Relaxed structures: Fm-3m SrTe(100) on P-3m1 BaMg2Bi2(10-11)

4 cells of SrTe(100) on 2 of BaMg2Bi2(10-11), with [011] along [1-210]; the film is strained by +2.9% and −2.0% in the plane and +0.1% along its normal. The learned potential PET-MAD placed the film on the substrate, for up to three pairs of terminations. DFT then relaxed up to 6 Å on each side of the interface, with the rest of the substrate held and the rest of the film rigid, and the same atoms of each slab alone.

The interface (12 Ba, 24 Bi, 24 Mg, 24 Sr and 24 Te atoms), relaxed in r2SCAN+rVV10:
108
Lattice="4.8605 0 0 0 18.5203 0 0 0 53.76" pbc="T T F"
Mg 2.426 4.896 7.095
Mg 4.857 14.156 7.095
Bi 4.859 6.357 7.385
Bi 2.428 15.617 7.385
Ba 2.429 8.946 7.672
Ba 4.859 18.207 7.672
Bi 2.429 2.222 7.915
Bi 4.859 11.483 7.915
Mg 4.859 3.629 8.816
Mg 2.429 12.89 8.816
Mg 0.001 6.782 10.32
Mg 2.432 16.042 10.32
Bi 2.43 8.273 11.174
Bi 4.86 17.533 11.174
Ba 2.43 1.607 11.456
Ba 0 10.867 11.456
Bi 0 4.191 11.713
Bi 2.43 13.451 11.713
Mg 2.43 5.658 12.539
Mg 0 14.918 12.539
Mg 2.43 8.728 14.123
Mg 0 17.988 14.123
Bi 2.43 0.936 14.949
Bi 0 10.196 14.949
Ba 0 3.52 15.205
Ba 2.43 12.78 15.205
Bi 2.43 6.104 15.462
Bi 0 15.364 15.462
Mg 0 7.572 16.288
Mg 2.43 16.832 16.288
Mg 2.43 1.382 17.872
Mg 0 10.642 17.872
Bi 0 2.849 18.698
Bi 2.43 12.109 18.698
Ba 2.43 5.433 18.955
Ba 0 14.693 18.955
Bi 0 8.017 19.211
Bi 2.43 17.277 19.211
Mg 0 0.225 20.038
Mg 2.43 9.485 20.038
Mg 0 3.295 21.621
Mg 2.43 12.555 21.621
Bi 2.43 4.763 22.447
Bi 0 14.023 22.447
Ba 0.039 7.339 22.736
Ba 2.393 16.599 22.737
Bi 4.782 0.657 22.965
Bi 2.51 9.917 22.965
Mg 2.326 2.127 23.762
Mg 0.106 11.387 23.762
Mg 2.418 5.275 25.344
Mg 0.017 14.535 25.345
Bi 0.118 6.727 26.323
Bi 2.317 15.987 26.323
Ba 4.638 0.029 26.474
Ba 2.657 9.289 26.474
Bi 2.165 2.584 26.667
Bi 0.27 11.844 26.667
Mg 4.575 4.065 27.333
Mg 2.721 13.325 27.333
Sr 1.126 6.756 29.877
Sr 1.308 16.016 29.876
Te 3.457 9.065 29.967
Te 3.837 18.326 29.967
Sr 1.442 2.094 30.075
Te 3.78 4.409 30.092
Sr 0.991 11.354 30.075
Te 3.513 13.669 30.093
Te 1.21 6.733 33.291
Sr 3.602 9.033 33.315
Te 1.221 15.993 33.29
Sr 3.689 18.293 33.315
Te 1.268 2.097 33.359
Sr 3.682 4.426 33.366
Te 1.163 11.357 33.359
Sr 3.61 13.686 33.366
Sr 1.214 2.103 36.66
Te 3.644 4.418 36.66
Sr 1.214 6.733 36.66
Te 3.644 9.048 36.66
Sr 1.214 11.363 36.66
Te 3.644 13.678 36.66
Sr 1.214 15.993 36.66
Te 3.644 18.308 36.66
Te 1.214 2.103 40.003
Sr 3.644 4.418 40.003
Te 1.214 6.733 40.003
Sr 3.644 9.048 40.003
Te 1.214 11.363 40.003
Sr 3.644 13.678 40.003
Te 1.214 15.993 40.003
Sr 3.644 18.308 40.003
Sr 1.221 2.107 43.348
Te 3.647 4.421 43.305
Sr 1.221 6.737 43.348
Te 3.647 9.052 43.305
Sr 1.221 11.367 43.348
Te 3.647 13.682 43.305
Sr 1.221 15.997 43.348
Te 3.647 18.312 43.305
Sr 3.65 4.42 46.558
Sr 3.65 9.05 46.558
Sr 3.65 13.68 46.558
Sr 3.65 18.31 46.558
Te 1.218 2.106 46.683
Te 1.218 6.736 46.683
Te 1.218 11.366 46.683
Te 1.218 15.996 46.683

The strained slab of Fm-3m SrTe(100) alone (24 Sr and 24 Te atoms), relaxed in r2SCAN+rVV10:
48
Lattice="4.8605 0 0 0 18.5203 0 0 0 30.24" pbc="T T F"
Te 3.645 4.417 6.769
Te 3.645 9.047 6.769
Te 3.645 13.677 6.769
Te 3.645 18.307 6.769
Sr 1.216 2.1 6.893
Sr 1.216 6.73 6.893
Sr 1.216 11.36 6.893
Sr 1.216 15.99 6.893
Te 1.211 2.101 10.146
Sr 3.643 4.415 10.104
Te 1.211 6.731 10.146
Sr 3.643 9.045 10.104
Te 1.211 11.361 10.146
Sr 3.643 13.675 10.104
Te 1.211 15.992 10.146
Sr 3.643 18.305 10.104
Sr 1.211 2.099 13.448
Te 3.641 4.414 13.448
Sr 1.211 6.729 13.448
Te 3.641 9.044 13.448
Sr 1.211 11.359 13.448
Te 3.641 13.674 13.448
Sr 1.211 15.989 13.448
Te 3.641 18.304 13.448
Te 1.211 2.099 16.791
Sr 3.641 4.414 16.791
Te 1.211 6.729 16.791
Sr 3.641 9.044 16.791
Te 1.211 11.359 16.791
Sr 3.641 13.674 16.791
Te 1.211 15.989 16.791
Sr 3.641 18.304 16.791
Sr 1.218 2.103 20.136
Te 3.644 4.418 20.093
Sr 1.218 6.733 20.136
Te 3.644 9.048 20.093
Sr 1.218 11.363 20.136
Te 3.644 13.678 20.093
Sr 1.218 15.993 20.136
Te 3.644 18.308 20.093
Sr 3.647 4.416 23.346
Sr 3.647 9.046 23.346
Sr 3.647 13.676 23.346
Sr 3.647 18.306 23.346
Te 1.215 2.102 23.471
Te 1.215 6.732 23.471
Te 1.215 11.362 23.471
Te 1.215 15.992 23.471
